Relaxed surfaces of Ce7La4O20 (P-1)

Miller indices refer to the conventional cell with roughly a = 6.8 Å, b = 6.8 Å, c = 10.3 Å, alpha = 96.1°, beta = 90.1°, gamma = 99.7°. A slab's termination, or an adsorbate's site, needn't be the most stable one. Unless it was free, the lattice is the bulk crystal's, which may come from another functional.

A (1-20) slab (28 Ce, 16 La and 80 O atoms), relaxed in r2SCAN:
124
Lattice="10.4123 0 0 0.7063 13.959 0 0 0 27.3659" pbc="T T F"
O 4.369 0.939 7.961
O 0.678 2.073 7.964
O 3.771 4.466 7.987
O 9.689 9.967 8.034
O 6.084 10.881 8.092
O 1.988 12.353 8.176
O 8.952 13.47 8.185
O 10.233 5.641 8.302
O 6.77 7.098 8.342
O 7.413 3.731 8.471
Ce 2.971 2.406 8.633
La 9.043 7.774 8.789
La 4.412 12.66 8.751
Ce 9.756 3.639 8.873
Ce 5.746 5.087 8.879
La 2.14 6.083 8.937
Ce 1.289 10.341 8.907
Ce 10.37 0.023 8.962
La 6.649 1.29 8.977
Ce 5.52 8.931 8.975
Ce 8.167 11.538 8.957
O 0.954 8.172 9.437
O 3.608 10.253 9.37
O 4.341 6.858 9.452
O 2.167 0.622 9.738
O 9.032 1.705 9.668
O 6.627 13.1 9.738
O 7.555 9.475 9.763
O 10.316 11.841 9.808
O 1.645 3.904 9.859
O 4.885 2.884 9.964
O 9.562 4.087 11.12
O 6.178 5.162 11.071
O 4.37 12.489 11.133
O 9.04 7.463 11.186
O 5.248 8.957 11.153
O 1.479 10.212 11.157
O 2.065 6.357 11.301
O 6.768 1.208 11.448
O 10.973 13.831 11.426
O 8.186 11.751 11.577
Ce 3.686 10.492 11.812
La 4.459 6.768 11.972
Ce 0.74 8.053 12.034
Ce 6.467 13.121 12.023
La 2.15 0.283 12.108
La 8.999 1.89 12.082
Ce 5.393 2.983 12.116
Ce 1.375 4.336 12.103
Ce 10.471 11.769 12.081
La 7.451 9.375 12.178
Ce 8.191 5.629 12.277
O 3.664 4.4 12.639
O 4.384 0.934 12.668
O 0.878 2.303 12.796
O 2.906 8.628 12.828
O 9.822 9.717 12.781
O 10.379 5.916 12.949
O 7.479 3.62 12.954
O 6.708 7.192 12.958
O 2.349 11.999 13.045
O 5.638 10.971 13.106
O 10.269 12.186 14.321
O 6.98 13.214 14.26
O 5.204 3.034 14.408
O 1.533 4.311 14.417
O 4.433 6.606 14.411
O 9.006 1.599 14.538
O 2.09 0.509 14.585
O 0.621 7.924 14.57
O 8.248 5.826 14.727
O 7.528 9.292 14.698
Ce 3.721 4.597 15.089
La 4.46 0.852 15.188
Ce 6.519 7.243 15.25
Ce 0.759 2.174 15.332
Ce 10.537 5.891 15.263
La 2.913 8.337 15.284
La 9.762 9.943 15.258
Ce 6.151 11.064 15.343
Ce 2.147 12.417 15.285
La 7.453 3.459 15.394
Ce 8.932 13.693 15.554
O 4.432 12.435 15.789
O 5.144 9.019 15.918
O 1.645 10.354 15.94
O 9.847 3.869 16.065
O 0.021 0.015 16.209
O 6.664 1.27 16.213
O 2.872 2.763 16.18
O 2.35 6.14 16.246
O 8.248 11.696 16.233
O 5.734 5.064 16.295
O 7.027 7.342 17.402
O 10.267 6.322 17.506
O 4.357 0.752 17.603
O 9.744 9.605 17.628
O 5.991 11.085 17.628
O 2.302 12.345 17.558
O 2.88 8.521 17.698
O 0.545 2.054 17.929
O 7.571 3.368 17.913
O 9.01 13.933 17.996
Ce 6.392 1.296 18.391
La 9.772 4.143 18.429
La 5.263 8.936 18.389
Ce 1.542 10.203 18.404
Ce 4.451 12.648 18.409
Ce 6.166 5.139 18.487
Ce 2.156 6.587 18.493
Ce 0.917 13.845 18.459
La 2.869 2.453 18.577
La 8.207 11.525 18.615
Ce 8.941 7.82 18.733
O 4.499 6.495 18.895
O 5.142 3.129 19.024
O 1.679 4.585 19.064
O 3.666 10.716 19.181
O 10.63 11.833 19.19
O 2.223 0.259 19.332
O 6.534 13.305 19.274
O 8.141 5.76 19.379
O 0.822 8.154 19.402
O 7.543 9.287 19.405

A (01-3) slab (28 Ce, 16 La and 80 O atoms), relaxed in r2SCAN:
124
Lattice="6.7182 0 0 -3.2046 21.6466 0 0 0 27.2672" pbc="T T F"
O 2.441 15.857 7.938
O 5.596 5.951 7.993
O 2.28 19.588 7.99
O 2.346 4.165 8.146
O 2.374 7.842 8.148
O -1.105 14.001 8.106
O -0.983 17.507 8.093
O -1.445 9.817 8.22
O 2.542 11.682 8.217
O -0.731 21.449 8.203
La 1.005 9.849 8.689
Ce 1.29 17.581 8.654
Ce 4.567 7.809 8.752
Ce 4.547 12.053 8.824
La 1.249 13.854 8.843
La 1.442 1.941 8.874
Ce 4.43 4.166 8.945
Ce 1.174 5.976 8.876
Ce -2.148 15.771 8.937
La -2.101 19.549 8.853
Ce 1.264 21.273 8.975
O 3.777 1.985 9.389
O -0.176 3.831 9.433
O 6.619 0.119 9.589
O 0.017 7.763 9.553
O -0.047 11.854 9.569
O 3.508 6.024 9.708
O 3.494 13.872 9.677
O 3.323 17.613 9.764
O 0.355 19.332 9.903
O 0.417 15.99 9.954
O 1.391 9.927 11.016
O 4.387 8.222 11.063
O 4.407 11.592 11.099
O 1.41 2.082 11.187
O 1.283 5.81 11.163
O 1.225 21.585 11.196
O 4.205 3.986 11.301
O 1.114 13.659 11.262
O -1.974 15.605 11.348
O -2.084 19.804 11.28
Ce 0.086 11.746 11.83
Ce 3.499 1.874 11.915
La -0.112 3.945 11.886
Ce 3.417 6.163 11.973
La 0.074 7.966 11.978
Ce -3.188 21.623 11.985
La 3.414 13.711 12.098
Ce 0.085 15.506 12.145
La 3.638 17.67 12.119
Ce 0.057 19.763 12.124
Ce 3.389 9.902 12.226
O 5.645 1.833 12.655
O 5.494 6.025 12.721
O -0.675 17.672 12.735
O 2.187 19.604 12.704
O 2.304 0.083 12.789
O 2.356 7.951 12.819
O 2.21 15.834 12.907
O -0.892 10.067 13.018
O 2.107 11.664 13.003
O -0.921 13.415 13.091
O 3.248 2.321 14.176
O 3.219 5.668 14.249
O 0.22 4.071 14.264
O -0.029 7.784 14.448
O -3.087 21.548 14.36
O 3.551 9.71 14.547
O 0.023 15.652 14.478
O -0.202 19.71 14.532
O 3.401 13.902 14.613
O 3.654 17.778 14.563
Ce 5.656 5.833 15.042
Ce 2.243 0.23 15.123
Ce -0.934 17.619 15.144
La 2.203 19.712 15.148
La 5.632 2.024 15.169
La 2.254 7.77 15.289
Ce -1.09 9.573 15.294
Ce 2.311 15.759 15.283
Ce 2.242 3.99 15.437
La 2.439 11.79 15.382
Ce -1.171 13.862 15.352
O 4.301 0.131 15.919
O 1.214 2.076 16.006
O 4.841 11.75 15.967
O 1.207 17.578 15.987
O 1.045 9.925 16.104
O 0.917 13.653 16.081
O -2.102 15.797 16.071
O 4.638 4.144 16.168
O 4.659 7.513 16.204
O 0.937 5.808 16.251
O -1.294 21.392 17.314
O -1.232 18.049 17.364
O 2.518 19.769 17.503
O 5.552 1.863 17.59
O -1.181 9.711 17.559
O 2.374 3.881 17.698
O 2.311 7.972 17.714
O 2.427 15.617 17.678
O 2.504 11.905 17.834
O -1.45 13.75 17.878
Ce 4.615 11.569 18.322
Ce -2.141 16.109 18.292
Ce 1.27 21.611 18.33
La 1.078 1.882 18.424
Ce 4.499 3.683 18.444
Ce 1.154 9.76 18.391
La 0.885 13.794 18.393
La 1.224 17.833 18.414
Ce 4.479 7.926 18.515
La 1.323 5.886 18.578
Ce -2.168 19.801 18.613
O -0.214 4.054 19.05
O 3.772 5.918 19.048
O -0.046 7.894 19.119
O -0.019 11.57 19.121
O -0.146 15.933 19.065
O 3.432 1.734 19.161
O 0.106 19.875 19.174
O 3.449 9.785 19.274
O 3.561 17.794 19.278
O 3.4 21.525 19.329

A (112) slab (28 Ce, 16 La and 80 O atoms), relaxed in r2SCAN:
124
Lattice="10.381 0 0 -0.9459 14.097 0 0 0 27.3815" pbc="T T F"
O 9.1 4.423 8
O 9.536 8.025 8.019
O 1.561 1.976 8.06
O 6.004 6.957 8.072
O 2.251 5.497 8.237
O 6.584 10.555 8.244
O 0.116 12.05 8.198
O 7.819 0.422 8.311
O 5.162 3.168 8.291
O 3.754 13.637 8.422
Ce 8.217 6.465 8.678
Ce 3.61 1.534 8.825
La 7.535 2.81 8.828
La 0.03 0.112 8.926
Ce 0.772 3.928 8.938
Ce 4.496 5.273 8.931
Ce 5.816 12.754 8.856
La 1.341 7.56 8.997
La 8.963 10.287 8.954
Ce 5.455 8.918 9.083
Ce 2.04 11.888 9.118
O 3.792 7.483 9.545
O 4.123 11.025 9.472
O 2.953 3.481 9.74
O 6.882 5.011 9.73
O 0.96 9.843 9.67
O 7.981 12.425 9.718
O 1.364 13.95 9.676
O 9.742 2.308 9.806
O -0.259 6.058 9.947
O 7.546 8.375 9.993
O 4.095 1.445 11.076
O 4.446 5.201 11.13
O 5.697 13.14 11.053
O 7.317 2.494 11.233
O 0.877 3.994 11.282
O 5.316 9.126 11.306
O 0.054 0.085 11.413
O 1.495 7.625 11.396
O 1.912 11.724 11.358
O 9.091 10.538 11.455
Ce 3.066 3.553 11.946
Ce 7.931 12.602 11.938
Ce 9.731 2.277 12.05
Ce 0.771 9.757 11.982
La 6.646 4.668 12.128
La 3.816 7.384 12.125
La 4.333 11.26 12.062
La 1.5 13.981 12.084
Ce 0.204 5.979 12.216
Ce 7.394 8.833 12.222
Ce 6.01 1.001 12.252
O 9.015 4.442 12.731
O 9.462 8.033 12.706
O 6.206 6.919 12.847
O 6.668 10.974 12.766
O 8.179 0.511 12.855
O 1.743 2.038 12.885
O 2.848 9.521 12.875
O 4.991 3.093 13.122
O 3.713 13.478 13.065
O 2.43 5.442 13.153
O 0.6 10.224 14.228
O 9.698 2.188 14.317
O 8.419 12.573 14.259
O 6.177 1.059 14.527
O 0.181 6.146 14.507
O 7.204 8.748 14.534
O 1.286 13.629 14.497
O 6.742 4.693 14.616
O 3.948 7.634 14.676
O 4.395 11.225 14.651
Ce 8.346 0.569 15.129
Ce 6.017 6.834 15.159
Ce 2.826 9.688 15.166
La 1.53 1.686 15.298
La 9.077 4.407 15.32
La 9.594 8.283 15.256
La 6.764 10.999 15.253
Ce 3.679 13.389 15.332
Ce 5.479 3.065 15.443
Ce 2.259 5.909 15.399
Ce -0.037 12.113 15.435
O 4.32 5.129 15.927
O 3.921 1.485 15.968
O 1.117 3.942 16.023
O 1.535 8.042 15.985
O 8.095 6.541 16.075
O 2.153 11.673 16.1
O 6.093 13.173 16.148
O 10.261 0.125 16.305
O 7.713 2.527 16.329
O 8.964 10.466 16.251
O 5.864 7.292 17.389
O 3.288 9.609 17.435
O 0.076 12.186 17.642
O 3.668 13.359 17.575
O 1.665 1.717 17.705
O 5.429 3.242 17.664
O 2.069 5.824 17.712
O 6.528 10.656 17.652
O 9.618 8.183 17.836
O 9.287 4.642 17.91
Ce 0.989 3.779 18.264
Ce 7.956 6.749 18.298
La 4.447 5.38 18.428
La 1.689 8.107 18.384
Ce 2.257 11.739 18.444
La 3.945 1.458 18.455
Ce 7.595 2.912 18.525
Ce 8.914 10.394 18.45
Ce 0.365 0.036 18.556
La 5.875 12.857 18.553
Ce 5.193 9.202 18.704
O 9.656 2.03 18.96
O 6.538 1.147 19.071
O 6.826 5.111 19.137
O 0.778 10.17 19.144
O 8.248 12.499 19.09
O 2.914 3.617 19.183
O 7.407 8.71 19.309
O 1.468 13.691 19.321
O 3.874 7.642 19.362
O 4.31 11.244 19.382

A (20-1) slab (28 Ce, 16 La and 80 O atoms), relaxed in r2SCAN:
124
Lattice="6.8333 0 0 3.3381 21.6285 0 0 0 27.18" pbc="T T F"
O 0.96 1.906 7.933
O 4.587 19.433 7.902
O 4.727 0.086 8.047
O 4.642 3.668 8.14
O 4.392 7.923 8.129
O 4.31 11.762 8.087
O 1.287 5.959 8.15
O 4.753 15.581 8.268
O 7.861 13.935 8.371
O 7.748 17.272 8.471
La 5.623 21.601 8.491
Ce 5.768 1.876 8.795
La 2.317 3.782 8.849
La 5.763 5.776 8.827
Ce 5.578 13.615 8.761
Ce 5.244 9.73 8.876
Ce 9.256 15.726 8.949
Ce 5.576 17.85 8.893
La 9.04 19.651 8.889
Ce 2.226 11.994 8.972
Ce 2.264 7.567 9.075
O 6.83 11.517 9.259
O 6.887 8.141 9.495
O 2.974 9.783 9.493
O 3.426 17.592 9.609
O 6.865 3.8 9.724
O 3.398 13.712 9.668
O 3.557 5.871 9.802
O 6.605 19.741 9.784
O 3.544 21.505 9.808
O 3.18 1.753 9.889
O 5.777 13.812 10.863
O 5.408 9.809 11.032
O 8.943 15.555 11.123
O 5.761 17.544 11.143
O 5.641 1.859 11.217
O 2.185 11.9 11.151
O 5.996 5.927 11.329
O 8.951 19.588 11.263
O 2.058 7.564 11.406
O 2.23 4.09 11.472
La 6.669 11.787 11.804
Ce 6.839 3.702 11.882
Ce 6.692 8.008 11.927
Ce 3.441 2.024 11.993
Ce 3.66 5.81 12.011
La 3.402 17.646 12.045
Ce 6.792 19.433 12.046
Ce 9.959 21.515 11.96
La 3.204 9.788 12.054
Ce 3.229 13.721 12.101
La 6.746 15.655 12.219
O 1.218 1.704 12.523
O 4.612 19.808 12.607
O 7.526 21.518 12.61
O 4.649 3.886 12.679
O 4.585 7.804 12.715
O 7.672 9.89 12.913
O 4.465 11.892 12.902
O 4.362 15.454 12.854
O 7.806 13.605 13.035
O 7.987 17.653 12.972
O 6.864 3.951 14.145
O 10.022 21.532 14.208
O 3.476 2.102 14.326
O 3.372 5.664 14.278
O 6.999 7.666 14.267
O 3.252 9.751 14.465
O 3.188 13.67 14.501
O 3.649 17.667 14.57
O 6.564 19.377 14.573
O 6.62 15.851 14.657
La 1.092 1.901 14.961
Ce 4.609 3.835 15.079
La 4.633 7.767 15.126
Ce 4.384 19.752 15.134
La 7.773 21.539 15.135
Ce 4.178 11.746 15.169
Ce 4.397 15.532 15.187
Ce 8.05 17.669 15.22
Ce 7.979 9.547 15.253
Ce 7.832 13.854 15.298
La 1.169 5.769 15.376
O 5.607 13.466 15.708
O 5.78 9.992 15.774
O 1.841 11.629 15.851
O 9.058 19.597 15.917
O 2.076 0.012 16.037
O 5.652 5.656 16.029
O 9.029 15.696 15.963
O 5.728 2.001 16.057
O 2.43 7.747 16.148
O 2.06 3.744 16.317
O 4.657 15.803 17.291
O 4.28 11.685 17.378
O 7.632 17.68 17.372
O 4.571 19.443 17.396
O 4.439 3.844 17.512
O 7.806 13.756 17.456
O 7.749 21.593 17.571
O 4.864 7.773 17.687
O 7.784 9.415 17.685
O 1.008 6.038 17.921
Ce 5.574 9.989 18.105
Ce 5.415 1.83 18.231
Ce 5.612 5.562 18.208
Ce 2.594 7.826 18.304
La 5.52 13.774 18.331
La 8.969 19.534 18.291
Ce 5.599 21.335 18.287
Ce 2.259 3.941 18.419
La 2.074 11.78 18.353
Ce 8.903 15.68 18.385
O 0.089 0.284 18.709
La 5.553 17.584 18.689
O 6.81 3.621 18.809
O 3.084 1.975 18.912
O 6.55 11.597 19.03
O 3.195 13.888 19.04
O 3.528 5.794 19.093
O 3.445 9.633 19.051
O 3.111 17.47 19.133
O 6.877 15.65 19.247
O 6.588 19.751 19.278
